Relaxed structures: amorphous Hf91Si9 oxynitride with 18% N

A learned potential made each cell by melting and quenching, and DFT then relaxed it at 0 K.

A cell of the glass, with its volume free (Hf33N12O54Si3), relaxed in r2SCAN+rVV10:
102
Lattice="10.765 0 0 0 10.765 0 0 0 10.765" pbc="T T T"
O 0.401 9.055 0.065
O 8.812 10.727 0.266
O 7.608 3.292 0.409
O 0.187 6.195 0.471
Hf 7.489 7.894 0.543
O 5.333 8.25 0.576
Hf 9.581 3.607 0.738
Hf 4.871 6.174 0.846
N 3.978 2.148 0.973
Hf 1.963 9.916 1.079
Hf 2.646 3.751 1.281
O 6.929 6.231 1.423
N 4.029 10.461 1.385
Hf 5.99 2.384 1.452
O 0.688 3.499 1.619
O 3.08 5.603 1.696
O 2.219 8.033 1.722
Si 8.774 0.463 1.837
O 9.752 1.821 1.858
Si 10.244 6.445 1.894
O 9.202 7.702 1.862
O 7.17 9.178 2.017
O 9.251 5.091 2.152
O 7.363 1.086 2.409
Si 3.57 1.15 2.387
N 5.542 4.127 2.37
Hf 5.159 9.133 2.508
N 1.939 0.431 2.771
O 4.79 7.141 2.761
O 9.396 10.25 2.966
O 2.713 2.725 3.053
Hf 0.662 2.052 3.197
Hf 7.07 5.25 3.218
O 0.402 6.296 3.221
N 4.969 1.447 3.362
Hf 2.816 7.001 3.472
Hf 8.318 8.681 3.745
O 3.659 9.347 3.915
Hf 4.538 3.537 4.124
O 8.25 3.857 4.138
O 8.409 6.662 4.245
O 3.126 5.136 4.313
N 6.428 9.487 4.407
O 0.508 3.64 4.453
Hf 9.898 5.095 4.51
Hf 6.59 0.782 4.602
Hf 1.851 10.139 4.629
O 1.482 8.108 4.737
O 0.289 0.91 4.847
N 5.999 4.966 4.957
O 4.176 7.392 5.218
O 5.759 2.509 5.538
O 9.365 9.063 5.525
O 8.3 1.407 5.562
O 3.183 2.796 5.553
Hf 4.687 9.293 5.825
Hf 1.918 4.322 5.865
O 0.526 5.867 5.916
Hf 7.413 3.611 6.083
N 3.119 10.739 6.096
Hf 5.073 6.097 6.326
Hf 9.816 0.234 6.372
O 9.271 4.342 6.428
Hf 0.118 7.838 6.386
O 0.768 9.772 6.38
N 5.76 0.251 6.675
Hf 4.183 1.694 6.835
O 3.345 5.388 7.007
O 6.027 7.674 7.326
O 9.505 6.781 7.442
O 6.611 5.04 7.539
N 1.205 3.474 7.581
O 3.645 8.649 7.555
O 7.386 2.488 7.919
Hf 2.139 10.02 7.897
O 8.487 10.323 7.945
Hf 10.36 4.797 8.147
O 4.629 3.265 8.154
N 0.133 0.454 8.304
Hf 7.71 6.732 8.296
Hf 6.826 0.539 8.351
O 0.741 8.39 8.373
O 3.046 1.071 8.489
O 1.195 5.827 8.845
Hf 3.264 4.749 8.924
Hf 1.11 2.085 9.116
Hf 4.74 8.208 9.227
Hf 6.562 3.741 9.306
O 8.46 5.051 9.255
O 5.541 10.11 9.405
Hf 9.868 9.821 9.524
O 8.578 8.177 9.604
O 10.291 3.275 9.684
O 6.328 6.851 9.782
N 3.516 6.64 9.886
O 2.932 9.374 9.882
O 5.952 1.739 10.027
O 2.259 3.549 10.116
Hf 1.516 7.336 10.123
Hf 4.075 0.663 10.288
O 4.965 4.499 10.358
O 1.813 0.871 10.689

A cell of the glass, with its volume free (Hf33N12O54Si3), relaxed in r2SCAN+rVV10:
102
Lattice="10.8559 0 0 0 10.8559 0 0 0 10.8559" pbc="T T T"
O 1.064 1.854 0.152
O 6.996 3.065 0.244
N 7.912 7.532 0.17
Hf 4.725 0.031 0.43
O 4.545 3.909 0.637
O 9.098 10.782 0.648
O 9.559 2.504 0.92
Hf 2.497 3.24 0.957
Hf 0.64 5.977 1.014
Hf 6.205 7.978 1.25
N 1.575 10.304 1.333
Hf 10.781 0.664 1.403
O 2.714 5.439 1.446
O 1.759 7.669 1.845
Hf 6.004 3.32 1.923
O 0.577 3.997 1.856
N 7.329 5.111 1.918
O 5.255 1.381 2.045
O 5.061 9.629 1.987
Hf 9.262 4.097 2.276
O 10 6.19 2.401
O 4.921 6.78 2.42
O 2.848 2.812 2.801
O 10.245 9.248 3.02
O 7.809 2.771 3.13
O 7.367 7.644 3.057
Hf 1.398 9.34 3.136
Hf 3.04 6.602 3.246
O 0.237 1.529 3.261
Hf 9.285 7.666 3.627
Hf 4.883 0.142 3.668
Hf 6.275 6.093 3.787
O 3.042 10.313 3.825
Hf 1.278 3.39 3.877
O 5.857 4.1 3.913
O 10.071 3.994 4.146
O 1.767 5.34 4.147
O 6.304 9.844 4.313
O 8.571 0.476 4.495
Si 6.954 2.961 4.53
N 2.169 7.931 4.535
O 5.866 1.746 4.65
O 4.507 6.52 4.893
Hf 10.396 0.88 5.08
O 0.831 10.234 5.08
Si 7.537 10.298 5.222
N 9.861 6.572 5.332
O 8.379 8.885 5.392
O 1.903 2.947 5.697
O 7.008 6.067 5.68
O 4.233 0.127 5.814
Hf 1.031 6.653 5.784
Hf 2.68 9.685 5.883
N 7.672 3.367 5.982
Hf 9.568 4.498 6.115
O 10.07 2.462 6.302
O 6.987 0.267 6.542
Si 4.105 6.74 6.472
O 4.765 3.601 6.603
Hf 5.244 1.593 6.688
O 2.766 5.84 6.687
Hf 8.124 7.457 6.824
O 9.763 0.049 6.876
O 3.948 8.32 6.927
O 1.197 8.233 6.992
Hf 6.385 4.606 7.278
Hf 8.469 1.595 7.43
Hf 2.27 3.908 7.412
N 0.381 5.076 7.413
O 1.9 10.761 7.447
O 5.107 6.243 7.635
O 8.529 5.548 7.743
Hf 0.075 9.634 7.802
O 6.544 2.388 8.117
N 6.769 8.264 8.089
O 3.987 1.575 8.28
N 9.516 8.135 8.304
O 1.297 2.574 8.599
Hf 10.277 6.272 8.899
O 8.19 0.069 8.975
O 3.654 4.158 9.014
Hf 4.849 8.195 8.995
N 9.176 2.481 9.082
Hf 2.255 0.879 9.209
O 6.337 4.618 9.289
Hf 7.964 8.984 9.536
O 0.726 10.171 9.615
Hf 5.206 2.819 9.661
N 3.051 7.407 9.743
O 3.457 10.013 9.876
Hf 10.685 3.278 10.061
O 6.068 0.992 10.282
O 1.508 4.676 10.371
Hf 3.655 5.655 10.393
O 0.395 7.365 10.381
Hf 8.14 1.412 10.515
O 5.906 9.282 10.46
N 9.67 5.11 10.582
O 5.44 6.692 10.612
Hf 7.564 5.531 10.745
Hf 1.829 8.818 10.731
O 3.543 1.728 10.75

A cell of the glass, with its volume free (Hf32N12O54Si4), relaxed in r2SCAN+rVV10:
102
Lattice="10.819 0 0 0 10.819 0 0 0 10.819" pbc="T T T"
Hf 0.538 8.431 0.013
O 9.85 1.871 0.164
Hf 6.286 5.034 0.274
O 1.921 10.108 0.282
O 6.585 1.142 0.429
Hf 9.978 4.769 0.593
O 1.9 6.849 0.639
O 3.994 0.821 0.716
O 4.898 9.205 0.799
O 2.893 4.331 0.892
O 8.06 4.799 1.286
Hf 3.747 6.188 1.695
O 7.712 8.115 1.656
O 5.764 3.734 1.771
Hf 3.217 9.998 1.836
O 5.689 6.495 1.937
O 9.001 10.773 1.863
Hf 5.159 1.857 1.997
N 0.245 8.805 1.966
Hf 10.383 1.374 2.157
O 1.549 1.702 2.188
O 0.486 5.046 2.152
Hf 2.004 3.721 2.534
O 9.463 2.994 2.553
N 3.333 8.019 2.575
Hf 5.829 8.447 2.552
Hf 0.909 7.059 2.692
Hf 9.142 8.925 2.838
O 5.105 10.632 2.942
Hf 7.54 3.592 3.005
N 6.789 1.733 3.32
O 9.752 6.963 3.351
N 3.733 2.546 3.498
N 3.231 5.178 3.47
N 7.264 9.566 3.826
O 2.683 10.226 3.805
Si 6.425 0.221 3.952
O 0.107 0.491 4.039
Hf 2.153 1.269 4.334
Si 4.255 4.037 4.282
O 5.891 4.448 4.382
O 0.974 2.981 4.508
O 1.177 7.706 4.556
O 5.213 8.135 4.582
O 8.52 4.18 4.66
Hf 3.159 8.275 4.666
O 9.681 9.157 4.832
O 8.742 0.977 5.281
Si 9.987 10.73 5.273
Hf 9.997 6.998 5.361
O 0.453 5.369 5.452
O 7.83 7.034 5.465
O 5.918 0.182 5.578
Hf 10.202 3.598 5.67
O 3.74 3.904 5.849
Hf 6.859 8.742 5.793
Hf 7.142 5.063 6.005
O 2.79 1.05 6.191
O 2.967 6.788 6.168
O 3.07 9.344 6.458
Hf 2.201 5.034 6.554
O 10.742 10.706 6.686
O 6.762 3.098 6.79
O 9.162 5.343 6.771
O 8.115 9.893 6.928
Hf 7.748 1.217 7.091
O 10.712 7.848 7.053
Hf 4.5 10.763 7.107
O 9.336 2.598 7.221
O 0.818 3.431 7.253
N 5.759 5.661 7.374
O 5.522 8.74 7.431
Hf 1.946 8.046 7.567
Hf 2.418 2.284 7.792
O 4.365 1.876 7.888
Hf 5.207 3.72 8.019
Hf 9.797 9.534 8.131
O 1.137 6.049 8.249
O 6.178 0.424 8.312
N 3.15 4.209 8.351
Hf 9.905 6.063 8.538
O 8.711 7.701 8.464
Hf 5.226 7.102 8.632
O 8.959 0.802 8.785
O 3.238 7.286 8.89
N 1.07 9.323 8.887
Hf 10.349 2.546 9.047
O 3.573 10.45 9.026
N 1.325 1.319 9.161
O 9.237 4.328 9.425
Si 1.966 10.623 9.521
O 6.107 3.657 9.736
Hf 2.405 5.302 9.899
O 6.75 6.685 9.946
O 0.723 4.065 10.208
O 7.05 9.611 10.177
Hf 5.368 10.726 10.222
N 9.636 9.484 10.282
O 4.426 5.843 10.493
Hf 8.221 7.954 10.489
N 10.006 6.673 10.643
Hf 8.427 0.31 10.726

A cell of the glass, with its volume free (Hf33N12O54Si3), relaxed in r2SCAN+rVV10:
102
Lattice="10.9375 0 0 0 10.9375 0 0 0 10.9375" pbc="T T T"
O 5.838 6.718 0.126
O 4.217 9.179 0.118
Hf 6.618 0.363 0.171
O 8.638 7.044 0.208
O 1.237 9.35 0.154
O 2.822 3.082 0.482
O 4.904 1.263 0.719
N 8.687 3.787 0.677
O 0.864 5.782 0.95
Hf 9.74 5.49 1.129
O 8.232 1.108 1.192
Hf 4.177 7.461 1.194
O 2.86 0.089 1.496
Hf 7.536 8.243 1.503
Si 1.877 9.69 1.64
N 5.99 4.113 1.825
Hf 3.803 3.794 2.032
O 6.448 10.286 1.977
O 3.418 5.784 2.124
O 2.552 8.3 2.163
Hf 7.739 2.933 2.393
O 8.301 6.473 2.482
O 8.972 9.273 2.545
Hf 4.756 0.519 2.712
N 5.741 7.638 2.716
O 0.752 10.211 2.657
Hf 1.392 5.85 2.911
N 10.449 4.839 3.071
Hf 8.097 0.09 3.238
O 2.087 3.927 3.25
O 9.325 1.893 3.296
Hf 6.523 5.632 3.275
N 6.586 1.49 3.493
N 4.086 2.316 3.485
O 0.084 7.354 3.458
O 4.391 9.842 3.755
N 7.896 4.189 3.998
Hf 10.655 9.267 4
Si 5.496 8.706 4.065
Hf 9.368 6.248 4.315
O 5.059 4.82 4.426
Hf 9.84 3.387 4.531
O 6.985 9.38 4.473
Hf 2.436 2.562 4.761
O 9.459 10.84 4.824
Hf 5.664 2.709 4.873
O 7.369 6.562 4.978
O 2.041 6.06 5.227
O 9.444 8.105 5.232
O 2.032 0.723 5.345
N 4.973 7.897 5.54
O 0.599 3.014 5.604
O 4.997 1.054 5.674
Hf 3.996 5.876 5.686
O 10.213 5.151 5.775
O 0.803 9.232 5.786
O 8.753 2.594 6.184
N 3.177 3.813 6.164
Hf 7.572 8.146 6.159
Hf 1.149 4.754 6.643
Hf 9.335 0.684 6.677
Hf 1.833 10.584 6.91
Si 4.782 8.857 6.958
O 5.891 2.906 7.135
O 6.252 9.643 7.064
O 8.87 9.629 7.075
O 9.002 6.911 7.228
Hf 10.614 8.135 7.21
O 3.829 10.202 7.182
O 4.831 5.449 7.409
Hf 5.446 0.843 7.578
O 0.095 0.38 7.706
O 7.567 0.885 7.656
O 0.705 6.464 7.868
Hf 7.796 3.139 8.001
Hf 3.887 3.721 8.178
N 4.321 7.922 8.25
O 1.264 8.972 8.31
O 7.1 7.77 8.52
N 1.958 4.249 8.588
O 9.551 2.713 8.786
Hf 7.722 9.757 8.819
O 4.064 1.802 8.858
N 7.401 5.022 8.954
Hf 5.55 6.471 9.053
O 9.823 8.605 9.126
Hf 8.798 6.54 9.181
O 5.959 10.733 9.314
O 2.275 10.913 9.26
Hf 3.032 8.854 9.52
O 9.114 0.157 9.743
Hf 1.311 5.735 9.748
Hf 0.162 10.344 9.661
O 4.846 4.564 9.829
O 7.033 2.35 9.924
O 10.264 5.407 9.952
O 2.851 6.981 10.339
Hf 9.529 2.008 10.614
O 0.445 1.22 10.716
Hf 2.975 1.28 10.701
Hf 6.645 4.17 10.732
O 7.459 9.394 10.807

A cell of the glass, with its volume free (Hf33N12O54Si3), relaxed in r2SCAN+rVV10:
102
Lattice="10.7627 0 0 0 10.7627 0 0 0 10.7627" pbc="T T T"
Hf 5.645 1.87 0.067
Hf 9.593 10.565 0.055
Hf 6.677 9.118 0.411
N 1.873 7.159 0.604
Hf 10.616 3.413 0.688
O 5.081 10.671 0.667
O 1.469 4.685 0.838
Hf 8.691 6.282 0.876
N 4.94 8.147 1.004
O 4.071 5.592 1.089
O 7.87 10.447 1.293
O 6.916 2.483 1.429
O 4.183 2.823 1.361
O 6.935 5.331 1.446
Hf 1.029 8.674 1.62
N 2.352 10.438 1.648
O 9.304 4.483 1.857
O 10.074 7.474 1.894
O 7.549 7.746 1.85
O 10.308 10.379 1.936
Hf 5.701 6.721 2.344
Hf 2.555 6.02 2.397
O 0.344 2.465 2.477
Hf 4.226 9.713 2.456
Hf 7.499 3.839 2.727
Hf 8.854 9.039 2.828
O 2.434 4.114 3.046
O 2.599 8.102 2.954
Hf 0.926 0.356 3.342
Hf 4.118 2.63 3.354
N 5.722 8.566 3.391
O 4.314 5.946 3.593
Si 1.317 3.143 3.668
N 4.804 0.676 3.754
O 2.281 1.82 3.811
O 0.222 9.115 3.752
O 8.365 2.487 4.019
O 5.949 3.174 4.031
O 8.172 10.546 4.044
O 7.011 5.555 4.059
O 1.588 6.337 4.547
O 2.241 10.302 4.622
Hf 6.793 1.209 4.69
O 8.802 8.105 4.707
O 10.507 0.861 4.962
Hf 1.766 8.345 5.038
Si 5.539 8.525 5.025
N 0.689 3.618 5.12
N 3.683 3.686 5.346
Hf 5.201 5.184 5.327
N 3.866 8.671 5.443
Hf 9.674 2.65 5.512
Hf 3.934 -0.001 5.649
Hf 7.95 6.545 5.638
O 6.078 10.08 5.587
Hf 9.283 10.052 5.739
O 9.006 4.579 5.946
Hf 1.995 5.072 6.047
N 6.046 7.253 6.004
N 8.09 1.114 6.531
O 5.262 1.659 6.471
O 3.733 5.987 6.503
O 0.249 9.334 6.487
O 2.757 1.431 6.583
Si 3.926 2.655 6.644
O 6.17 4.571 6.946
O 2.008 7.735 7.053
O 8.039 9.145 7.06
Hf 4.055 7.831 7.398
O 10.317 2.6 7.596
O 4.576 9.989 7.587
Hf 6.491 10.476 7.643
O 0.804 5.124 7.744
N 8.305 6.359 7.665
Hf 9.542 4.824 7.882
O 3.217 3.368 7.965
Hf 1.515 2.151 8.115
Hf 1.049 9.051 8.367
Hf 8.624 1.739 8.536
O 1.586 0.301 8.704
Hf 8.503 8.077 8.742
O 8.085 3.707 8.779
Hf 6.462 5.156 8.793
O 5.106 6.709 8.842
O 9.398 10.565 8.779
O 10.601 7.538 8.972
O 6.775 1.139 9.208
O 6.685 9.139 9.178
N 2.999 8.713 9.264
O 2.88 5.483 9.458
O 1.355 2.945 9.94
O 5.347 3.774 9.863
Hf 1.025 6.007 9.876
O 3.663 1.629 9.964
O 7.544 6.599 10.012
O 9.981 5.077 10.178
Hf 3.811 7.166 10.406
Hf 2.836 10.574 10.375
O 9.614 1.868 10.495
Hf 3.303 3.751 10.455
O 0.707 9.66 10.499
O 8.822 8.651 10.663

A cell of the glass, with its volume free (Hf33N12O54Si3), relaxed in r2SCAN+rVV10:
102
Lattice="10.9147 0 0 0 10.9147 0 0 0 10.9147" pbc="T T T"
N 1.035 6.501 0.01
O 3.711 5.338 0.13
O 1.714 3.827 0.202
O 4.087 8.361 0.243
O 1.931 9.9 0.427
O 8.731 9.913 0.471
Hf 10.788 2.85 0.633
Si 2.154 5.375 0.594
Hf 5.797 1.307 0.677
O 6.936 3.07 0.851
N 4.392 2.659 1.363
O 5.954 5.829 1.431
O 10.398 4.696 1.61
O 9.284 7.658 1.738
Hf 0.61 10.816 1.677
Hf 3.305 9.108 1.838
Hf 0.102 6.685 1.906
Si 8.778 9.202 1.918
O 4.444 10.907 1.902
O 1.295 1.773 2.035
O 9.451 2.407 2.103
O 1.99 5.492 2.217
O 6.892 0.718 2.285
Hf 5.701 4.033 2.529
O 1.315 8.251 2.468
O 7.313 8.957 2.612
Hf 3.194 1.529 2.833
N 9.808 10.276 2.775
Hf 6.86 6.88 2.923
N 7.732 4.882 3.149
N 4.783 8.442 3.055
O 2.129 10.473 3.133
Hf 8.654 0.943 3.316
Hf 9.572 4.155 3.394
N 3.701 3.455 3.611
Hf 5.741 10.306 3.572
O 10.49 6.135 3.805
N 5.417 5.803 4.126
Hf 2.354 4.867 4.163
O 6.294 3.066 4.289
O 2.573 6.86 4.394
O 0.596 3.859 4.5
Hf 1.512 8.676 4.532
N 4.267 0.736 4.576
O 9.766 2.083 4.621
O 7.462 0.072 4.663
O 7.749 7.009 4.716
Hf 4.482 7.509 4.864
O 1.676 1.636 5.055
Si 0.286 2.44 5.333
Hf 6.952 4.885 5.259
Hf 4.521 2.728 5.353
O 5.835 9.055 5.358
Hf 9.548 6.848 5.462
O 9.077 4.689 5.589
O 0.763 10.232 5.675
N 3.109 9.056 5.817
O 0.408 7.728 5.897
Hf 2.767 0.18 6.035
O 2.878 4.112 6.023
O 9.128 8.888 6.105
Hf 7.335 9.845 6.326
O 5.568 3.963 6.55
O 3.86 6.629 6.666
N 0.039 2.65 7.03
O 6.756 6.165 6.992
O 3.712 1.729 7.13
O 6.487 0.491 7.229
Hf 10.754 9.322 7.248
O 9.498 6.351 7.418
Hf 1.957 3.556 7.686
Hf 9.609 4.249 7.652
Hf 4.983 5.418 7.798
Hf 3.217 8.25 7.761
O 7.816 3.572 7.943
O 7.115 8.716 7.997
O 0.985 10.865 8.092
O 9.197 10.729 8.249
O 0.682 5.008 8.261
O 1.276 8.085 8.322
O 3.615 10.224 8.286
Hf 5.134 0.889 8.509
Hf 7.754 6.846 8.621
O 3.569 4.266 8.703
Hf 10.413 1.34 8.804
O 4.542 7.197 8.881
O 9.541 8.225 9.095
O 1.972 2.199 9.19
Hf 10.899 6.681 9.235
O 6.336 5.423 9.484
O 5.632 2.605 9.591
O 9.026 5.469 9.606
Hf 7.925 9.672 9.633
Hf 2.125 0.165 9.758
N 9.589 2.932 9.806
Hf 7.592 3.769 9.938
O 6.392 0.041 10.009
O 3.882 1.005 10.322
Hf 3.581 3.115 10.416
O 7.043 7.856 10.356
N 0.259 0.857 10.691
Hf 5.26 6.887 10.754
